Relaxed point defects in GaCdPS (Pca21)

Each is one defect in a periodic cell, named by the atoms that it adds and removes. Nearby atoms may have rearranged, and its site needn't be the most stable one. Unless it was free, the lattice is the bulk crystal's, which may come from another functional.

One interstitial P atom (Cd12Ga12P13S12, charge -1), relaxed in r2SCAN:
49
Lattice="-6.8874 0 6.4959 0 -8.072 6.4959 6.8874 8.072 6.4959" pbc="T T T"
P 0.588 0.911 2.284
Ga -0.606 -0.872 3.205
P -0.68 -0.885 5.54
P -4.144 0.904 5.533
P 2.729 0.916 5.541
S -0.418 -5.173 5.751
S -0.575 2.823 5.928
S 3.273 5.157 6.064
Ga -2.86 -0.84 6.421
Ga 0.555 0.877 6.46
Cd 4.088 2.792 6.531
Cd 0.534 -2.859 6.568
P 4.173 -0.805 8.751
P -2.924 -0.746 8.774
P 0.692 0.815 8.802
P 4.107 7.256 8.84
P -0.31 -2.935 8.915
S 0.432 5.205 8.924
S -3.247 -5.148 9.011
S -6.506 -2.891 9.07
S -2.861 2.875 9.097
S 3.843 2.899 9.093
Ga -4.11 -7.17 9.687
Cd -3.99 -2.805 9.746
Ga -0.751 -0.817 9.666
Ga 2.848 0.851 9.706
Ga -4.132 1.008 9.681
Cd -0.379 2.883 9.685
Cd 6.332 2.861 9.71
Cd 2.88 5.218 9.686
Cd -0.844 -5.376 9.837
Cd 3.51 -2.831 9.952
S 1.217 -3.594 10.174
P -0.701 -0.825 12.018
P 2.807 0.858 12.047
S -3.895 -2.881 12.323
S -0.345 2.921 12.276
S 3.024 5.195 12.283
Cd 0.625 -2.899 12.68
Ga -6.304 -7.165 12.92
Ga -2.866 -0.859 12.891
Ga 0.617 0.882 12.905
Ga 4.125 -0.833 12.993
Cd 4.003 2.906 12.958
Cd 0.555 5.226 13.012
Cd -3.011 -5.183 13.067
P 0.654 0.881 15.252
Ga -0.554 -0.879 16.133
P -0.633 -0.862 18.509

One interstitial P atom (Cd12Ga12P13S12, charge -3), loosely relaxed in r2SCAN:
49
Lattice="-6.8874 0 6.4959 0 -8.072 6.4959 6.8874 8.072 6.4959" pbc="T T T"
P 0.556 0.729 2.368
Ga -0.589 -1.016 3.333
P 2.754 0.836 5.532
P -4.04 0.789 5.568
P -0.583 -0.957 5.707
S -0.346 2.919 5.711
S -0.354 -5.215 5.817
S 3.069 5.12 5.786
Cd 4.079 2.801 6.346
Ga -2.808 -0.981 6.517
Ga 0.641 0.934 6.528
Cd 0.758 -2.94 6.81
S 2.096 -4.682 8.316
P -3.023 -1.234 8.809
P 4.215 -0.946 8.813
P 4.165 7.055 8.814
P 0.86 1.024 8.852
S 0.565 5.251 8.905
S 4.004 2.846 8.98
S -2.901 -5.361 9.061
P -2.192 1.749 9.088
S -6.479 -3.021 9.162
S 0.14 -2.428 9.325
Cd -0.265 -5.012 9.623
Ga -4.136 0.684 9.644
Ga -3.956 -7.332 9.731
Cd 2.72 -2.761 9.711
Ga -0.979 -0.312 9.657
Ga 2.986 0.831 9.653
Cd 2.981 5.055 9.715
Cd -3.984 -3.232 9.819
Cd -0.317 3.111 9.886
P -0.695 -0.66 12.021
P 2.866 0.81 12.036
S -3.654 -2.917 12.286
S 3.086 5.041 12.262
S -0.26 2.998 12.458
Cd 0.487 -2.789 12.724
Ga 4.119 -0.961 12.941
Ga -2.817 -0.858 12.943
Ga -6.219 -7.221 13.004
Ga 0.689 0.919 12.965
Cd 4.075 2.788 13.01
Cd 0.691 5.28 13.137
Cd -2.775 -5.332 13.258
P 0.775 0.826 15.312
Ga -0.507 -0.928 16.18
Cd -0.478 2.76 16.275
P -0.588 -0.915 18.543

One interstitial P atom (Cd12Ga12P13S12, charge +2, atomic moments summing to 0.6 μB), relaxed in r2SCAN:
49
Lattice="-6.8874 0 6.4959 0 -8.072 6.4959 6.8874 8.072 6.4959" pbc="T T T"
P 0.865 0.579 2.161
Ga -0.7 -0.916 3.252
P -3.998 0.867 5.526
P -0.651 -0.793 5.577
P 2.793 0.91 5.598
S -0.451 2.943 5.902
S 3.008 5.153 5.887
S -0.34 -5.287 6.209
Cd 0.624 -2.681 6.543
Ga -2.792 -0.879 6.503
Ga 0.627 0.951 6.475
Cd 4.009 2.897 6.567
P 0.826 -5.438 8.025
P 4.099 -0.86 8.827
P 0.696 0.98 8.823
P 4.095 7.188 8.793
P -2.715 -0.873 8.85
S -3.119 -5.121 9.081
S 0.449 -2.688 9.129
S 0.438 5.182 9.081
S -6.448 -2.857 9.162
S -2.983 2.933 9.186
S 3.89 2.958 9.154
Ga -4 -7.2 9.693
Ga 2.865 0.913 9.71
Cd -3.968 -2.813 9.842
Cd 2.929 -2.846 9.837
Ga -0.57 -0.727 9.764
Ga -3.908 0.879 9.776
Cd -0.506 2.931 9.846
Cd 2.879 5.222 9.813
Cd -0.815 -4.786 9.977
P -0.723 7.021 12.01
P -0.669 -0.826 12.104
P 2.791 0.865 12.061
S -3.831 -2.895 12.384
S -0.388 2.901 12.413
S 3.08 5.19 12.373
Ga -6.146 -7.558 12.725
Ga 4.018 -0.904 12.947
Cd 0.538 -2.826 13.022
Ga -2.835 -0.85 12.982
Ga 0.629 0.89 12.995
Cd 3.914 2.869 13.032
Cd -2.946 -5.184 13.136
Cd 0.61 5.148 13.072
P 0.7 0.838 15.358
Cd -0.516 2.894 15.993
Ga -0.615 -0.924 16.163

One interstitial Cd atom (Cd13Ga12P12S12, charge +2), relaxed in r2SCAN:
49
Lattice="-6.8874 0 6.4959 0 -8.072 6.4959 6.8874 8.072 6.4959" pbc="T T T"
P 0.68 0.83 2.289
Ga -0.615 -0.932 3.181
Cd 1.795 3.178 4.42
P -0.675 -0.919 5.536
P -4.093 0.873 5.529
P 2.767 0.895 5.504
S -0.405 -5.17 5.837
S -0.404 2.891 5.766
S 3.003 5.141 5.815
Ga -2.848 -0.908 6.401
Ga 0.572 0.809 6.444
Cd 0.542 -2.893 6.512
Cd 4.117 2.85 6.596
P 4.182 -0.703 8.746
P -2.721 -0.974 8.756
P 0.662 0.848 8.777
P 4.101 7.198 8.775
S -3.161 -5.133 8.994
S 0.471 -2.985 9.12
S -6.492 -2.922 9.072
S -3.079 2.926 9.058
S 3.854 2.974 9.097
S 0.357 5.158 9.123
Cd -0.782 -5.312 9.529
Ga -3.995 0.735 9.607
Ga -4.053 -7.198 9.665
Cd 3.02 -2.62 9.659
Ga -0.561 -0.933 9.685
Ga 2.832 0.963 9.672
Cd -0.568 2.825 9.743
Cd 2.851 5.239 9.746
Cd -4.046 -2.859 9.775
Cd 6.342 2.85 9.764
P -0.641 -0.847 12.025
P 2.773 0.885 12.01
S -3.862 -2.836 12.338
S -0.382 2.909 12.29
S 2.998 5.176 12.297
Ga -6.273 -7.182 12.914
Cd -3 -5.147 12.942
Ga -2.779 -0.856 12.914
Ga 4.069 -0.812 12.924
Ga 0.623 0.906 12.936
Cd 3.976 2.903 12.911
Cd 0.54 5.21 13.013
Cd 0.485 -2.791 13.118
P 0.676 0.88 15.281
Ga -0.565 -0.853 16.202
P -0.658 -0.871 18.543

One interstitial Ga atom (Cd12Ga13P12S12, charge +3), loosely relaxed in r2SCAN:
49
Lattice="-6.8874 0 6.4959 0 -8.072 6.4959 6.8874 8.072 6.4959" pbc="T T T"
P 0.846 0.624 2.138
Ga -0.67 -0.893 3.22
P -0.593 -0.863 5.544
P 2.815 0.932 5.588
S -0.453 -5.074 5.75
S -0.337 2.883 5.795
S 3.038 5.244 5.855
S -4.044 -2.65 6.059
Ga -2.723 -0.645 6.364
Cd 0.579 -2.866 6.513
Ga 0.658 0.887 6.452
Cd 3.899 2.959 6.596
Ga -4.935 -1.417 7.977
P -2.748 -0.791 8.815
P 4.114 -0.801 8.811
P 0.662 0.831 8.793
P 4.092 7.208 8.809
S -2.906 -5.172 8.991
S 0.481 -2.97 9.058
S -6.388 -2.888 9.051
S -3.018 3.003 9.063
S 0.357 5.147 9.128
S 3.813 3.026 9.162
Ga -4.015 -7.15 9.664
Ga -0.474 -0.983 9.742
Ga 2.845 0.935 9.704
Cd -0.558 2.808 9.723
Cd 6.279 2.755 9.693
Cd -0.51 -5.188 9.78
Cd 2.954 -2.794 9.804
Ga -3.935 1.033 9.776
Cd 2.785 5.285 9.784
Cd -3.701 -3.024 9.993
P -4.078 -7.029 11.997
P 2.76 0.968 12.046
P -0.641 -0.912 12.068
S -0.531 2.794 12.289
S -3.818 -2.842 12.435
Ga -6.298 -7.058 12.78
Cd 0.089 5.089 12.779
Ga 4.003 -0.791 12.938
Ga 0.616 0.862 12.938
Cd 3.932 3.007 12.921
Cd -2.799 -5.116 13.024
Ga -2.794 -0.804 12.968
Cd 0.574 -2.878 13.06
P 0.706 0.856 15.278
Ga -0.608 -0.873 16.162
P -0.715 -0.768 18.518

One interstitial Ga atom (Cd12Ga13P12S12, charge +1), relaxed in r2SCAN:
49
Lattice="-6.8874 0 6.4959 0 -8.072 6.4959 6.8874 8.072 6.4959" pbc="T T T"
P 0.676 0.857 2.287
Ga -0.606 -0.897 3.178
Ga 1.767 3.092 4.505
P -0.683 -0.883 5.531
P -4.128 0.862 5.517
P 2.782 0.881 5.52
S -0.41 -5.166 5.817
S -0.501 2.896 5.835
S 3.025 5.17 5.83
Ga -2.861 -0.896 6.397
Cd 0.535 -2.867 6.483
Ga 0.568 0.845 6.453
Cd 4.106 2.858 6.554
P -2.756 -0.935 8.754
P 4.155 -0.8 8.762
P 0.682 0.862 8.785
P 4.114 7.213 8.78
S -3.114 -5.134 9.011
S -6.492 -2.907 9.069
S 0.429 -2.9 9.057
S -2.993 2.918 9.058
S 3.86 2.948 9.076
S 0.406 5.183 9.092
Cd -0.707 -5.231 9.608
Ga -3.994 0.806 9.616
Ga -4.052 -7.19 9.663
Cd 2.964 -2.735 9.691
Ga -0.59 -0.895 9.666
Ga 2.856 0.917 9.667
Cd -0.515 2.859 9.717
Cd 6.345 2.856 9.746
Cd 2.893 5.232 9.74
Cd -4.033 -2.861 9.765
P -0.66 -0.848 12.016
P 2.778 0.881 12.011
S -3.861 -2.887 12.326
S -0.37 2.918 12.282
S 3.01 5.164 12.297
Ga -6.293 -7.189 12.916
Ga -2.816 -0.893 12.918
Ga 4.054 -0.844 12.927
Ga 0.616 0.898 12.923
Cd 3.982 2.886 12.934
Cd -2.997 -5.209 13.003
Cd 0.547 5.218 13.003
Cd 0.491 -2.822 13.055
P 0.672 0.877 15.274
Ga -0.578 -0.862 16.191
P -0.67 -0.873 18.538

One interstitial Ga atom (Cd12Ga13P12S12, charge +2, atomic moments summing to 0.6 μB), loosely relaxed in r2SCAN:
49
Lattice="-6.8874 0 6.4959 0 -8.072 6.4959 6.8874 8.072 6.4959" pbc="T T T"
P 0.705 0.878 2.277
Ga -0.678 -0.844 3.226
P -4.086 0.944 5.54
P -0.594 -0.85 5.554
P 2.808 0.902 5.582
S -0.404 -5.067 5.735
S -0.36 2.917 5.852
S 3.045 5.204 5.852
Ga -2.742 -0.794 6.382
Cd 0.594 -2.843 6.53
Ga 0.646 0.91 6.462
Cd 3.951 2.92 6.54
Ga -5.096 -1.179 7.857
P -2.793 -0.832 8.807
P 4.115 -0.838 8.819
P 0.672 0.857 8.804
P 4.082 7.21 8.808
S -2.978 -5.163 9.039
S 0.422 -2.915 9.076
S -6.424 -2.841 9.051
S -3.026 2.99 9.071
S 3.835 2.968 9.096
S 0.4 5.176 9.138
Ga -4.042 -7.163 9.683
Ga -0.532 -0.914 9.741
Ga 2.856 0.914 9.701
Cd -0.554 2.848 9.698
Cd 6.301 2.826 9.679
Cd -0.557 -5.155 9.823
Cd 2.9 -2.812 9.796
Ga -3.976 1.009 9.757
Cd 2.871 5.23 9.79
Cd -3.841 -2.963 9.919
P 2.796 0.915 12.046
P -0.64 -0.892 12.078
S -0.473 2.821 12.274
S -3.814 -2.878 12.409
S 3.007 5.23 12.392
Cd 0.357 5.079 12.727
Ga -6.305 -7.043 12.863
Ga 4.038 -0.848 12.943
Ga 0.639 0.869 12.937
Cd -2.837 -5.173 13.02
Ga -2.8 -0.838 12.971
Cd 4.008 2.911 12.963
Cd 0.581 -2.858 13.068
P 0.684 0.876 15.283
Ga -0.601 -0.866 16.185
P -0.668 -0.795 18.554

S in place of one Cd atom (Cd11Ga12P12S13, charge +2), loosely relaxed in r2SCAN:
48
Lattice="-6.8874 0 6.4959 0 -8.072 6.4959 6.8874 8.072 6.4959" pbc="T T T"
P 0.674 0.775 2.333
Ga -0.558 -1.019 3.232
P -4.08 0.841 5.55
P 2.821 0.938 5.568
P -0.607 -0.856 5.739
S -0.459 2.901 5.704
S 2.995 5.157 5.797
S -0.371 -5.308 5.856
S 0.403 -2.566 6.539
Ga -2.946 -0.936 6.543
Ga 0.702 1.052 6.513
Cd 4.036 2.932 6.551
S 0.289 -2.692 8.617
P 4.117 -0.825 8.791
P 0.682 1.018 8.834
P -2.831 -0.848 8.861
P 4.137 7.143 8.851
S -3.076 2.942 9.044
S 0.414 5.167 9.049
S -3.066 -5.159 9.074
S 3.889 2.934 9.105
S -6.444 -2.99 9.16
Cd -0.635 -5.347 9.635
Ga -4.031 -7.235 9.684
Cd 2.992 -2.841 9.733
Ga -0.654 -0.685 9.657
Ga -4.065 0.94 9.727
Ga 2.875 0.923 9.722
Cd -3.978 -2.887 9.812
Cd 6.352 2.772 9.82
Cd -0.609 2.953 9.799
Cd 2.87 5.172 9.802
P -0.626 -0.895 11.992
P 2.811 0.845 12.071
P -0.652 7.084 12.066
S -3.797 -2.824 12.346
S -0.391 2.865 12.34
S 3.048 5.129 12.373
Ga -2.792 -0.825 12.928
Ga 0.64 0.856 12.943
Ga -6.278 -7.316 12.954
Cd -2.951 -5.184 12.986
Cd 0.531 -2.907 12.994
Ga 4.065 -0.929 12.96
Cd 4.066 2.822 12.989
Cd 0.559 5.117 13.079
P 0.683 0.824 15.298
Ga -0.592 -0.922 16.203

S in place of one Cd atom (Cd11Ga12P12S13, charge +1, atomic moments summing to 0.7 μB), loosely relaxed in r2SCAN:
48
Lattice="-6.8874 0 6.4959 0 -8.072 6.4959 6.8874 8.072 6.4959" pbc="T T T"
P 0.661 0.786 2.339
Ga -0.579 -0.999 3.244
P -4.105 0.837 5.553
P 2.819 0.912 5.567
P -0.66 -0.798 5.746
S -0.43 2.925 5.687
S 3.002 5.151 5.779
S -0.339 -5.307 5.889
Ga -2.94 -0.918 6.527
Ga 0.684 1.042 6.488
Cd 4.026 2.91 6.541
S 0.369 -2.48 6.573
S 0.278 -2.696 8.677
P 4.116 -0.838 8.785
P 0.684 1.011 8.821
P 4.122 7.137 8.848
P -2.833 -0.847 8.854
S -3.072 2.931 9.047
S 0.414 5.161 9.04
S -3.082 -5.171 9.056
S 3.902 2.929 9.104
S -6.45 -2.975 9.185
Cd -0.635 -5.303 9.606
Ga -4.042 -7.238 9.69
Cd 2.94 -2.846 9.695
Ga -0.656 -0.69 9.655
Ga -4.073 0.923 9.724
Ga 2.872 0.918 9.712
Cd -3.964 -2.888 9.826
Cd -0.602 2.942 9.797
Cd 2.871 5.166 9.812
Cd 6.365 2.77 9.863
P -0.623 -0.869 11.996
P 2.821 0.849 12.064
P -0.647 7.064 12.069
S -3.72 -2.884 12.337
S -0.387 2.874 12.346
S 3.059 5.121 12.383
Ga -6.3 -7.312 12.949
Ga -2.793 -0.864 12.918
Ga 0.648 0.865 12.943
Cd -2.92 -5.215 12.976
Cd 0.534 -2.882 12.98
Ga 4.071 -0.93 12.953
Cd 4.098 2.816 12.977
Cd 0.575 5.121 13.099
P 0.675 0.823 15.299
Ga -0.597 -0.928 16.204

S in place of one Ga atom (Cd12Ga11P12S13, charge +3), loosely relaxed in r2SCAN:
48
Lattice="-6.8874 0 6.4959 0 -8.072 6.4959 6.8874 8.072 6.4959" pbc="T T T"
P 0.684 0.817 2.225
Ga -0.685 -0.958 3.17
P -0.73 -0.791 5.524
P 2.748 0.871 5.509
P -4.174 0.844 5.631
S -0.293 -5.277 5.846
S -0.427 2.918 5.782
S 3.09 5.193 5.844
Cd 0.572 -2.733 6.541
Ga -2.868 -0.992 6.509
Ga 0.59 0.928 6.453
Cd 3.999 2.863 6.458
P -2.752 -0.939 8.827
P 4.097 -0.87 8.822
P 0.665 0.867 8.792
P 4.035 7.175 8.855
S 3.841 2.91 9.035
S -6.481 -2.91 9.138
S 0.419 -2.909 9.069
S -3.032 2.922 9.071
S 0.383 5.193 9.125
S -3.032 -5.181 9.162
Ga -4.113 -7.182 9.674
Cd -0.547 -5.169 9.723
Ga -0.571 -0.89 9.717
Ga -3.916 0.881 9.656
Ga 2.842 0.897 9.67
Cd -0.542 2.859 9.729
Cd 6.273 2.862 9.7
Cd -3.99 -2.881 9.826
Cd 2.892 -2.864 9.78
Cd 2.851 5.133 9.756
P 2.798 0.909 12.032
P -0.65 -0.865 12.067
S -0.405 2.934 12.292
S 3.064 5.099 12.33
S -3.877 -2.89 12.366
Ga -2.829 -0.867 12.94
Ga 0.609 0.915 12.909
S -6.282 -7.254 12.981
Cd -2.882 -5.136 13.031
Cd 0.573 -2.857 13.025
Ga 3.969 -0.839 13.011
Cd 3.988 2.83 13.093
Cd 0.632 5.115 13.088
P 0.647 0.917 15.273
Ga -0.59 -0.846 16.115
P -0.588 -0.829 18.628

S in place of one Ga atom (Cd12Ga11P12S13, charge +1), loosely relaxed in r2SCAN:
48
Lattice="-6.8874 0 6.4959 0 -8.072 6.4959 6.8874 8.072 6.4959" pbc="T T T"
P 0.703 0.76 2.207
Ga -0.653 -0.956 3.172
P -0.741 -0.692 5.51
P 2.756 0.864 5.504
P -4.15 0.733 5.651
S -0.439 2.954 5.701
S 3.092 5.193 5.832
S -0.516 -4.769 5.856
Ga 0.588 0.988 6.429
Cd 0.511 -2.632 6.5
Ga -2.837 -1.022 6.496
Cd 3.984 2.858 6.462
P -2.736 -0.975 8.831
P 4.116 -0.863 8.848
P 0.672 0.884 8.783
P 4.055 7.173 8.835
S -3.03 2.885 9.043
S 3.851 2.903 9.023
S -6.458 -2.91 9.122
S 0.453 -2.866 9.073
S 0.39 5.186 9.082
S -3.052 -5.201 9.167
Cd -0.519 -5.189 9.555
Ga -3.953 0.828 9.638
Ga -4.112 -7.212 9.712
Ga -0.562 -0.883 9.723
Ga 2.843 0.906 9.7
Cd -0.544 2.864 9.734
Cd 2.869 5.133 9.75
Cd 2.915 -2.886 9.756
Cd -3.988 -2.909 9.862
Cd 6.271 2.918 9.906
P -0.647 -0.858 12.079
P 2.807 0.913 12.067
P -0.555 7.054 12.146
S -0.423 2.855 12.298
S 2.994 5.123 12.314
S -3.878 -2.876 12.408
S -6.235 -7.413 12.964
Cd -2.924 -5.188 12.974
Cd 0.564 -2.871 12.984
Ga -2.821 -0.865 12.963
Ga 4.042 -0.836 12.985
Ga 0.626 0.884 12.974
Cd 4.034 2.893 13.051
Cd 0.597 5.019 13.1
P 0.62 0.951 15.347
Ga -0.573 -0.856 16.191

S in place of one Ga atom (Cd12Ga11P12S13, charge +2, atomic moments summing to 0.7 μB), relaxed in r2SCAN:
48
Lattice="-6.8874 0 6.4959 0 -8.072 6.4959 6.8874 8.072 6.4959" pbc="T T T"
P 0.698 0.788 2.229
Ga -0.659 -0.962 3.176
P -0.723 -0.759 5.522
P 2.759 0.858 5.512
P -4.165 0.783 5.651
S -0.43 2.923 5.749
S -0.496 -4.895 5.782
S 3.098 5.199 5.843
Ga 0.598 0.945 6.445
Cd 3.99 2.859 6.449
Cd 0.55 -2.709 6.525
Ga -2.847 -1.005 6.5
P -2.744 -0.958 8.83
P 4.113 -0.867 8.845
P 0.669 0.869 8.791
P 4.05 7.177 8.856
S 3.832 2.905 9.013
S -6.468 -2.907 9.103
S 0.442 -2.89 9.081
S -3.034 2.901 9.06
S 0.384 5.19 9.1
S -3.042 -5.191 9.168
Ga -4.113 -7.195 9.699
Cd -0.532 -5.18 9.651
Ga -0.568 -0.891 9.721
Ga -3.937 0.851 9.655
Ga 2.842 0.9 9.688
Cd -0.545 2.859 9.721
Cd 2.859 5.133 9.745
Cd -3.994 -2.895 9.844
Cd 2.909 -2.875 9.773
Cd 6.26 2.894 9.776
P -0.647 -0.867 12.074
P 2.799 0.906 12.053
P -0.563 7.16 12.15
S -0.415 2.889 12.285
S 3.027 5.119 12.315
S -3.868 -2.885 12.389
Ga 0.615 0.896 12.941
S -6.23 -7.354 12.999
Cd -2.902 -5.165 13.007
Cd 0.573 -2.87 13.001
Ga -2.819 -0.87 12.961
Ga 4.013 -0.832 13.01
Cd 3.998 2.864 13.072
Cd 0.607 5.066 13.067
P 0.633 0.934 15.311
Ga -0.574 -0.85 16.165

P in place of one Cd atom (Cd11Ga12P13S12, charge +3), loosely relaxed in r2SCAN:
48
Lattice="-6.8874 0 6.4959 0 -8.072 6.4959 6.8874 8.072 6.4959" pbc="T T T"
P 0.691 0.807 2.368
Ga -0.569 -1.013 3.192
P -4.006 0.786 5.545
P 2.797 0.97 5.55
P -0.529 -1.085 5.673
S -0.452 2.835 5.739
S 3.002 5.193 5.795
S -0.295 -4.678 5.925
P 0.532 -2.881 6.524
Ga -2.828 -1.016 6.524
Ga 0.675 0.895 6.498
Cd 4.017 2.959 6.546
S 0.407 -2.854 8.649
P 4.114 -0.844 8.815
P 0.69 0.937 8.827
P 4.135 7.155 8.835
P -2.796 -0.908 8.865
S -6.461 -2.939 8.993
S -3.038 2.923 9.053
S 3.879 2.935 9.114
S 0.4 5.178 9.083
S -3.033 -5.148 9.159
Ga -4.024 -7.235 9.68
Cd -0.566 -5.26 9.659
Cd 2.982 -2.872 9.738
Ga -0.638 -0.745 9.683
Ga -4.017 0.905 9.707
Ga 2.872 0.921 9.724
Cd 6.347 2.891 9.693
Cd -4.06 -2.892 9.768
Cd -0.564 2.906 9.774
Cd 2.868 5.186 9.757
P -0.66 -0.952 12.032
P 2.806 0.891 12.078
S -0.414 2.884 12.323
S 3.006 5.146 12.332
S -4.319 -2.861 12.449
Cd 0.505 5.199 12.911
Cd -2.905 -5.275 13.037
Cd 0.544 -2.95 13.035
Ga 4.04 -0.881 12.968
Ga -2.807 -0.689 12.99
Ga 0.616 0.875 12.95
Ga -6.084 -7.474 13.053
Cd 3.891 2.918 13.094
P 0.683 0.88 15.32
Ga -0.585 -0.879 16.169
P -0.69 -0.811 18.524

P in place of one Cd atom (Cd11Ga12P13S12, charge +1), loosely relaxed in r2SCAN:
48
Lattice="-6.8874 0 6.4959 0 -8.072 6.4959 6.8874 8.072 6.4959" pbc="T T T"
P 0.697 0.787 2.32
Ga -0.556 -0.957 3.267
P 2.799 1.024 5.55
P -4.088 0.789 5.556
P -0.521 -0.819 5.703
S -0.512 2.97 5.678
S 2.971 5.175 5.785
S -0.393 -5.419 5.911
P 0.534 -2.698 6.436
Ga -2.817 -0.942 6.505
Ga 0.648 1.083 6.47
Cd 4.044 2.976 6.553
S 0.426 -2.737 8.642
P 4.132 -0.819 8.807
P 0.689 0.993 8.813
P 4.152 7.161 8.844
P -2.792 -0.868 8.851
S -3.047 2.956 9.017
S -3.05 -5.138 9.136
S 3.897 2.943 9.111
S 0.433 5.156 9.057
S -6.494 -2.983 9.177
Cd -0.545 -5.235 9.552
Ga -0.608 -0.751 9.637
Ga -4.024 -7.233 9.695
Cd 2.943 -2.832 9.712
Ga -4.033 0.929 9.699
Ga 2.87 0.935 9.722
Cd -4.036 -2.863 9.783
Cd -0.582 2.927 9.793
Cd 2.895 5.195 9.818
Cd 6.345 2.746 9.887
P -0.694 -0.911 11.997
P 2.793 0.838 12.075
P -0.652 6.995 12.069
S -0.385 2.849 12.341
S -4.172 -2.696 12.448
S 3.095 5.114 12.389
Ga -6.291 -7.393 12.943
Ga 0.613 0.823 12.949
Cd -3.008 -5.197 12.957
Cd 0.513 -2.888 13.007
Ga 4.072 -0.926 12.955
Ga -2.858 -0.732 12.955
Cd 4.042 2.799 13.041
Cd 0.603 5.08 13.095
P 0.687 0.824 15.307
Ga -0.575 -0.927 16.215

P in place of one Cd atom (Cd11Ga12P13S12, charge +2, atomic moments summing to 0.6 μB), loosely relaxed in r2SCAN:
48
Lattice="-6.8874 0 6.4959 0 -8.072 6.4959 6.8874 8.072 6.4959" pbc="T T T"
P 0.691 0.805 2.338
Ga -0.559 -0.987 3.216
P -4.053 0.795 5.547
P 2.8 0.993 5.55
P -0.528 -0.949 5.683
S -0.473 2.907 5.735
S 2.992 5.183 5.801
S -0.351 -5.207 5.876
P 0.561 -2.768 6.503
Ga -2.835 -0.97 6.518
Ga 0.671 0.987 6.494
Cd 4.039 2.961 6.553
S 0.421 -2.801 8.64
P 4.122 -0.835 8.808
P 0.684 0.962 8.826
P 4.141 7.16 8.841
P -2.803 -0.881 8.861
S -3.042 2.942 9.037
S -3.042 -5.143 9.128
S -6.487 -2.974 9.092
S 3.882 2.935 9.111
S 0.416 5.172 9.083
Ga -0.627 -0.759 9.65
Ga -4.026 -7.229 9.685
Cd -0.578 -5.285 9.651
Cd 2.978 -2.851 9.742
Ga -4.035 0.923 9.704
Ga 2.868 0.923 9.719
Cd -4.051 -2.883 9.75
Cd 6.344 2.798 9.787
Cd -0.572 2.919 9.787
Cd 2.885 5.192 9.797
P -0.689 -0.935 12.007
P 2.794 0.862 12.07
S -0.394 2.878 12.334
S -4.238 -2.772 12.448
S 3.058 5.126 12.37
Ga 0.608 0.85 12.939
Ga -6.227 -7.273 12.97
Cd -2.943 -5.252 13.004
Cd 0.532 -2.902 13.034
Ga 4.058 -0.898 12.961
Ga -2.853 -0.737 12.966
Cd 4.017 2.843 13.039
Cd 0.559 5.165 13.009
P 0.686 0.844 15.297
Ga -0.581 -0.895 16.202
P -0.658 -0.903 18.558

P in place of one Ga atom (Cd12Ga11P13S12, charge +1, atomic moments summing to 0.6 μB), loosely relaxed in r2SCAN:
48
Lattice="-6.8874 0 6.4959 0 -8.072 6.4959 6.8874 8.072 6.4959" pbc="T T T"
P 0.692 0.788 2.194
Ga -0.645 -0.934 3.176
P -0.707 -0.781 5.529
P 2.765 0.871 5.522
P -4.201 0.798 5.637
S -0.421 -5.023 5.833
S -0.436 2.924 5.754
S 3.074 5.194 5.846
Ga 0.596 0.94 6.438
Cd 0.532 -2.747 6.502
Ga -2.845 -0.951 6.485
Cd 3.995 2.868 6.47
P -2.754 -0.936 8.825
P 4.114 -0.872 8.839
P 0.667 0.873 8.791
P 4.06 7.185 8.844
S 3.844 2.91 9.04
S -3.037 -5.185 9.139
S -6.469 -2.909 9.117
S 0.426 -2.902 9.071
S -3.033 2.901 9.063
S 0.39 5.182 9.103
Ga -4.103 -7.193 9.713
Cd -0.521 -5.221 9.651
Ga -0.575 -0.894 9.711
Ga -3.983 0.854 9.658
Ga 2.841 0.893 9.692
Cd -0.547 2.856 9.746
Cd -3.985 -2.894 9.826
Cd 2.896 -2.877 9.77
Cd 6.289 2.886 9.79
Cd 2.869 5.154 9.762
P -0.654 -0.868 12.068
P 2.802 0.899 12.056
P -0.569 7.18 12.138
S -0.405 2.895 12.311
S 3.034 5.134 12.332
S -3.866 -2.894 12.38
Ga 0.617 0.889 12.947
P -6.271 -7.261 12.958
Cd -2.918 -5.197 12.995
Cd 0.557 -2.871 13.009
Ga -2.828 -0.87 12.957
Ga 4.046 -0.843 12.988
Cd 4.016 2.872 13.046
Cd 0.598 5.119 13.07
P 0.638 0.912 15.312
Ga -0.583 -0.861 16.2

Cd in place of one S atom (Cd13Ga12P12S11, charge +2), relaxed in r2SCAN:
48
Lattice="-6.8874 0 6.4959 0 -8.072 6.4959 6.8874 8.072 6.4959" pbc="T T T"
P 0.709 0.821 2.306
Ga -0.624 -0.894 3.207
P -0.69 -0.801 5.58
P -4.109 0.872 5.568
P 2.782 0.883 5.607
S -0.434 -5.195 5.854
Cd 0.566 -2.898 5.934
S -0.41 2.932 5.875
S 3.033 5.145 5.912
Ga -2.861 -0.881 6.463
Ga 0.614 0.916 6.488
Cd 4.023 2.853 6.581
P -2.791 -0.883 8.829
P 4.093 -0.848 8.846
P 0.686 0.913 8.847
P 4.093 7.172 8.84
Cd 0.445 -2.928 8.939
S -3.017 -5.166 9.1
S -3.034 2.867 9.094
S 3.829 2.924 9.131
S 0.394 5.192 9.11
S -6.463 -2.915 9.187
Ga -4.044 -7.211 9.718
Cd -3.953 -2.899 9.794
Ga -0.767 -0.535 9.844
Ga -4.059 0.876 9.768
Ga 2.85 0.906 9.779
Cd 6.297 2.831 9.759
Cd -0.548 2.921 9.811
Cd 2.871 5.2 9.835
Cd -0.659 -5.497 9.894
Cd 3.248 -2.92 9.916
P -0.68 -0.847 12.123
P 2.775 0.872 12.108
S -3.816 -2.931 12.378
S -0.404 2.916 12.368
S 3.022 5.173 12.401
Ga -6.273 -7.194 12.942
Cd -2.896 -5.236 13.029
Ga -2.87 -0.883 12.989
Ga 4.042 -0.878 12.991
Ga 0.614 0.913 13.001
Cd 3.973 2.881 13.023
Cd 0.562 -2.846 13.058
Cd 0.543 5.203 13.085
P 0.668 0.868 15.342
Ga -0.604 -0.878 16.256
P -0.671 -0.885 18.607
